Relaxed structures: PdSe2 on WTe2

In the stack, the two sheets are strained by up to about 3% to share a cell.

The stack (Pd10Se20Te30W15), relaxed in r2SCAN+rVV10:
75
Lattice="12.7436 0 0 -0.4281 12.8723 0 0 0 22.6315" pbc="T T F"
Te 7.354 0.28 7
Te 3.925 1.137 6.996
Te 0.504 2.001 6.998
Te 9.815 2.863 6.993
Te 6.389 3.725 6.998
Te 2.959 4.578 6.997
Te 12.277 5.435 7.009
Te 8.85 6.292 7.007
Te 5.425 7.154 7.013
Te 2 8.011 7.011
Te 11.317 8.87 7.015
Te 7.892 9.723 7.013
Te 4.461 10.58 7.011
Te 1.039 11.436 7.006
Te 10.351 12.293 7.001
W 0.003 0.003 8.79
W 9.326 0.871 8.787
W 5.887 1.726 8.782
W 2.474 2.581 8.792
W 11.775 3.424 8.791
W 8.356 4.289 8.798
W 4.916 5.15 8.797
W 1.506 6.01 8.801
W 10.809 6.872 8.804
W 7.394 7.727 8.809
W 3.961 8.588 8.811
W 0.541 9.444 8.81
W 9.854 10.306 8.813
W 6.426 11.154 8.803
W 3.002 12.02 8.805
Te 7.357 0.297 10.565
Te 3.942 1.149 10.591
Te 0.513 1.996 10.578
Te 9.818 2.855 10.605
Te 6.379 3.718 10.585
Te 2.954 4.571 10.604
Te 12.272 5.418 10.575
Te 8.846 6.279 10.601
Te 5.424 7.141 10.593
Te 1.999 8.003 10.61
Te 11.321 8.867 10.608
Te 7.888 9.726 10.614
Te 4.462 10.588 10.612
Te 1.03 11.453 10.599
Te 10.355 12.316 10.593
Se 2.59 0.569 14.101
Se 12.519 2.421 14.097
Se 7.622 3.144 14.108
Se 4.816 4.983 14.083
Se -0.108 5.743 14.122
Se 9.826 7.565 14.101
Se 4.897 8.304 14.096
Se 2.093 10.129 14.098
Se 9.899 10.855 14.112
Se 7.095 12.701 14.136
Pd 1.459 4.03 14.849
Pd 0.302 0.167 14.851
Pd 9.193 1.453 14.864
Pd 5.322 2.738 14.851
Pd 10.333 5.317 14.857
Pd 6.473 6.602 14.85
Pd 2.604 7.886 14.859
Pd 11.49 9.178 14.867
Pd 7.609 10.455 14.87
Pd 3.75 11.754 14.854
Se 3.032 2.345 15.63
Se 8.047 4.923 15.64
Se 3.112 5.646 15.634
Se 8.118 8.217 15.646
Se 5.32 10.07 15.646
Se 0.392 10.805 15.64
Se 10.337 12.639 15.632
Se 5.814 0.506 15.667
Se 10.833 3.081 15.664
Se 0.322 7.503 15.674
